Relaxed structures: Fr2WBr6

Films of Fr2WBr6 with (111) faces were cut to different thicknesses. Each has the bulk's composition, and bare surfaces. Indices refer to the conventional cell of the ordered crystal (Fm-3m). The in-plane lattice was held at the bulk's, and all atoms relaxed.

Fr2WBr6 (Fm-3m), relaxed in PBEsol (our DFT code):
{"group": "Fm-3m", "cell": {"a": 10.688}, "sites": [["Br", "24e", 0, 0, 0.2358], ["Fr", "8c", 0.25, 0.25, 0.25], ["W", "4a", 0, 0, 0]]}

Fr2WBr6 (Fm-3m), relaxed in BEEF-vdW (VASP):
{"group": "Fm-3m", "cell": {"a": 11.286}, "sites": [["Br", "24e", 0, 0, 0.2277], ["Fr", "8c", 0.25, 0.25, 0.25], ["W", "4a", 0, 0, 0]]}

Fr2WBr6 (Fm-3m), relaxed in r2SCAN+rVV10 (our DFT code):
{"group": "Fm-3m", "cell": {"a": 10.692}, "sites": [["Br", "24e", 0, 0, 0.2369], ["Fr", "8c", 0.25, 0.25, 0.25], ["W", "4a", 0, 0, 0]]}

The (111) surface of Fr2WBr6 (Fm-3m), 6.2 Å film, relaxed in r2SCAN (our DFT code):
9
Lattice="7.7224 0 0 -3.8612 6.6878 0 0 0 16.0854" pbc="T T F"
Fr 0 0 6.563
Br -1.796 3.422 6.577
Br 1.796 3.422 6.577
Br 0 6.533 6.577
W 0 4.459 8.043
Fr 3.861 2.229 9.522
Br 0 2.385 9.508
Br -1.796 5.496 9.508
Br 1.796 5.496 9.508

The (111) surface of Fr2WBr6 (Fm-3m), 6.2 Å film, relaxed in PBEsol (our DFT code):
9
Lattice="7.5572 0 0 -3.7786 6.5447 0 0 0 16.0854" pbc="T T F"
Fr 0 0 6.596
Br -1.784 3.333 6.589
Br 1.784 3.333 6.589
Br 0 6.423 6.589
W 0 4.363 8.043
Fr 3.779 2.182 9.489
Br 0 2.304 9.496
Br -1.784 5.393 9.496
Br 1.784 5.393 9.496

The (111) surface of Fr2WBr6 (Fm-3m), 6.2 Å film, relaxed in BEEF-vdW (VASP):
9
Lattice="7.978 0 0 -3.989 6.9092 0 0 0 16.0854" pbc="T T F"
Fr 0 0 6.526
Br -1.816 3.558 6.555
Br 1.816 3.558 6.555
Br 0 6.703 6.555
W 0 4.606 8.043
Br 0 2.509 9.53
Br -1.816 5.655 9.53
Br 1.816 5.655 9.53
Fr 3.989 2.303 9.559

The (111) surface of Fr2WBr6 (Fm-3m), 6.2 Å film, relaxed in r2SCAN+rVV10 (our DFT code):
9
Lattice="7.5627 0 0 -3.7813 6.5495 0 0 0 16.0854" pbc="T T F"
Fr 0 0 6.539
Br -1.793 3.331 6.58
Br 1.793 3.331 6.58
Br 0 6.436 6.58
W 0 4.366 8.043
Fr 3.781 2.183 9.546
Br 0 2.296 9.505
Br -1.793 5.401 9.505
Br 1.793 5.401 9.505

The (111) surface of Fr2WBr6 (Fm-3m), 12.3 Å film, relaxed in r2SCAN (our DFT code):
18
Lattice="7.7224 0 0 -3.8612 6.6878 0 0 0 22.2563" pbc="T T F"
Fr 0 0 6.491
Br -1.797 3.421 6.506
Br 1.797 3.421 6.506
Br 0 6.534 6.506
W 0 4.459 7.961
Br 0 2.388 9.437
Br -1.793 5.494 9.437
Br 1.793 5.494 9.437
Fr 3.861 2.229 9.544
Fr 0 4.459 12.712
Br 2.068 1.194 12.819
Br 5.654 1.194 12.819
Br 3.861 4.3 12.819
W 3.861 2.229 14.295
Fr 0 0 15.765
Br 3.861 0.154 15.75
Br 2.064 3.267 15.75
Br 5.658 3.267 15.75

The (111) surface of Fr2WBr6 (Fm-3m), 12.3 Å film, relaxed in PBEsol (our DFT code):
18
Lattice="7.5572 0 0 -3.7786 6.5447 0 0 0 22.2563" pbc="T T F"
Fr 0 0 6.587
Br -1.784 3.333 6.587
Br 1.784 3.333 6.587
Br 0 6.424 6.587
W 0 4.363 8.035
Br 0 2.308 9.495
Br -1.78 5.391 9.495
Br 1.78 5.391 9.495
Fr 3.779 2.182 9.578
Fr 0 4.363 12.679
Br 1.999 1.154 12.761
Br 5.559 1.154 12.761
Br 3.779 4.237 12.761
W 3.779 2.182 14.222
Fr 0 0 15.669
Br 3.779 0.121 15.67
Br 1.994 3.212 15.67
Br 5.563 3.212 15.67

The (111) surface of Fr2WBr6 (Fm-3m), 12.3 Å film, relaxed in BEEF-vdW (VASP):
18
Lattice="7.978 0 0 -3.989 6.9092 0 0 0 22.2563" pbc="T T F"
Fr 0 0 6.344
Br -1.818 3.556 6.367
Br 1.818 3.556 6.367
Br 0 6.706 6.367
W 0 4.606 7.838
Br 0 2.51 9.34
Br -1.815 5.654 9.34
Br 1.815 5.654 9.34
Fr 3.989 2.303 9.495
Fr 0 4.606 12.761
Br 2.174 1.255 12.917
Br 5.804 1.255 12.917
Br 3.989 4.399 12.917
W 3.989 2.303 14.419
Fr 0 0 15.912
Br 3.989 0.204 15.889
Br 2.171 3.353 15.889
Br 5.807 3.353 15.889

The (111) surface of Fr2WBr6 (Fm-3m), 12.3 Å film, relaxed in r2SCAN+rVV10 (our DFT code):
18
Lattice="7.5627 0 0 -3.7813 6.5495 0 0 0 22.2563" pbc="T T F"
Fr 0 0 6.529
Br -1.791 3.332 6.568
Br 1.791 3.332 6.568
Br 0 6.435 6.568
W 0 4.366 8.028
Br 0 2.297 9.494
Br -1.792 5.401 9.494
Br 1.792 5.401 9.494
Fr 3.781 2.183 9.578
Fr 0 4.366 12.678
Br 1.99 1.149 12.762
Br 5.573 1.149 12.762
Br 3.781 4.252 12.762
W 3.781 2.183 14.228
Fr 0 0 15.728
Br 3.781 0.115 15.688
Br 1.99 3.217 15.688
Br 5.573 3.217 15.688

The (111) surface of Fr2WBr6 (Fm-3m), 18.5 Å film, relaxed in r2SCAN (our DFT code):
27
Lattice="7.7224 0 0 -3.8612 6.6878 0 0 0 28.4271" pbc="T T F"
Fr 0 0 6.423
Br -1.797 3.421 6.438
Br 1.797 3.421 6.438
Br 0 6.533 6.438
W 0 4.459 7.895
Br 0 2.388 9.37
Br -1.793 5.494 9.37
Br 1.793 5.494 9.37
Fr 3.861 2.229 9.479
Fr 0 4.459 12.644
Br 2.066 1.193 12.748
Br 5.656 1.193 12.748
Br 3.861 4.302 12.748
W 3.861 2.229 14.214
Br 3.861 0.157 15.679
Br 2.066 3.265 15.679
Br 5.656 3.265 15.679
Fr 0 0 15.784
Fr 3.861 2.229 18.948
Br 0 2.071 19.058
Br -2.068 5.652 19.058
Br 2.068 5.652 19.058
W 0 0 20.532
Br 1.797 1.037 21.989
Br 5.926 1.037 21.989
Fr 0 4.459 22.004
Br 3.861 4.613 21.989

The (111) surface of Fr2WBr6 (Fm-3m), 18.5 Å film, relaxed in PBEsol (our DFT code):
27
Lattice="7.5572 0 0 -3.7786 6.5447 0 0 0 28.4271" pbc="T T F"
Fr 0 0 6.586
Br -1.784 3.333 6.585
Br 1.784 3.333 6.585
Br 0 6.423 6.585
W 0 4.363 8.034
Br 0 2.308 9.494
Br -1.78 5.391 9.494
Br 1.78 5.391 9.494
Fr 3.779 2.182 9.58
Fr 0 4.363 12.673
Br 1.997 1.153 12.759
Br 5.56 1.153 12.759
Br 3.779 4.238 12.759
W 3.779 2.182 14.214
Br 3.779 0.125 15.668
Br 1.997 3.21 15.668
Br 5.56 3.21 15.668
Fr 0 0 15.754
Fr 3.779 2.182 18.847
Br 0 2.055 18.933
Br -1.999 5.517 18.933
Br 1.999 5.517 18.933
W 0 0 20.394
Br 1.784 1.03 21.842
Br 5.773 1.03 21.842
Fr 0 4.363 21.841
Br 3.779 4.484 21.842

The (111) surface of Fr2WBr6 (Fm-3m), 18.5 Å film, relaxed in BEEF-vdW (VASP):
27
Lattice="7.978 0 0 -3.989 6.9092 0 0 0 28.4271" pbc="T T F"
Fr 0 0 6.165
Br -1.817 3.557 6.188
Br 1.817 3.557 6.188
Br 0 6.705 6.188
W 0 4.606 7.66
Br 0 2.511 9.161
Br -1.815 5.654 9.161
Br 1.815 5.654 9.161
Fr 3.989 2.303 9.317
Fr 0 4.606 12.586
Br 2.172 1.254 12.729
Br 5.807 1.254 12.729
Br 3.989 4.402 12.729
W 3.989 2.303 14.214
Br 3.989 0.204 15.699
Br 2.172 3.352 15.699
Br 5.807 3.352 15.699
Fr 0 0 15.841
Fr 3.989 2.303 19.11
Br 0 2.095 19.266
Br -2.174 5.861 19.266
Br 2.174 5.861 19.266
W 0 0 20.767
Br 1.817 1.049 22.239
Br 6.161 1.049 22.239
Br 3.989 4.811 22.239
Fr 0 4.606 22.262

The (111) surface of Fr2WBr6 (Fm-3m), 18.5 Å film, relaxed in r2SCAN+rVV10 (our DFT code):
27
Lattice="7.5627 0 0 -3.7813 6.5495 0 0 0 28.4271" pbc="T T F"
Fr 0 0 6.525
Br -1.791 3.332 6.564
Br 1.791 3.332 6.564
Br 0 6.435 6.564
W 0 4.366 8.025
Br 0 2.297 9.49
Br -1.792 5.401 9.49
Br 1.792 5.401 9.49
Fr 3.781 2.183 9.577
Fr 0 4.366 12.668
Br 1.99 1.149 12.75
Br 5.573 1.149 12.75
Br 3.781 4.252 12.75
W 3.781 2.183 14.214
Br 3.781 0.115 15.677
Br 1.99 3.217 15.677
Br 5.573 3.217 15.677
Fr 0 0 15.759
Br 0 2.069 18.937
Fr 3.781 2.183 18.85
Br -1.989 5.515 18.937
Br 1.989 5.515 18.937
W 0 0 20.402
Br 1.791 1.034 21.863
Br 5.772 1.034 21.863
Fr 0 4.366 21.902
Br 3.781 4.481 21.863
